Relaxed surfaces of CaCu2Ga (Pnma)

Miller indices refer to the conventional cell with roughly a = 7.3 Å, b = 7.0 Å, c = 5.6 Å. A slab's termination, or an adsorbate's site, needn't be the most stable one. Unless it was free, the lattice is the bulk crystal's, which may come from another functional.

A (011) slab (12 Ca, 24 Cu and 12 Ga atoms), relaxed in r2SCAN with the first 16 atoms held:
48
Lattice="7.2692 0 0 0 8.8174 0 0 0 27.2689" pbc="T T F"
Ca 3.796 0.152 11.891
Ca 7.108 4.56 11.891
Cu 1.187 1.951 12.048
Cu 2.448 6.36 12.048
Ga 6.263 1.343 13.224
Ga 4.64 5.752 13.224
Cu 4.821 3.313 13.572
Cu 6.083 7.722 13.572
Cu 1.187 0.106 13.696
Cu 2.448 4.514 13.696
Ga 2.629 2.076 14.045
Ga 1.006 6.485 14.045
Cu 4.821 1.468 15.221
Cu 6.083 5.876 15.221
Ca 0.162 3.267 15.378
Ca 3.473 7.676 15.378
Ca 7.051 0.75 7.442
Ca 3.853 5.159 7.442
Cu 2.628 2.662 8.201
Cu 1.007 7.07 8.201
Cu 2.406 0.264 8.906
Ga 4.601 1.561 8.925
Cu 6.117 3.54 8.948
Cu 1.229 4.673 8.906
Ga 6.302 5.969 8.925
Cu 4.787 7.949 8.948
Ga 0.936 2.293 9.72
Ga 2.699 6.702 9.72
Cu 6.044 1.984 10.885
Ca 3.476 3.764 10.895
Cu 4.86 6.392 10.885
Ca 0.159 8.173 10.895
Cu 2.409 1.435 16.384
Ca 3.794 4.064 16.374
Cu 1.225 5.844 16.384
Ca 7.11 8.472 16.374
Ga 4.57 1.126 17.549
Ga 6.333 5.535 17.549
Ga 0.967 1.858 18.344
Cu 1.153 4.287 18.321
Ga 2.668 6.267 18.344
Cu 2.482 8.696 18.321
Cu 6.041 3.155 18.363
Cu 4.863 7.563 18.363
Cu 6.262 0.757 19.068
Cu 4.641 5.166 19.068
Ca 3.416 2.669 19.827
Ca 0.218 7.077 19.827
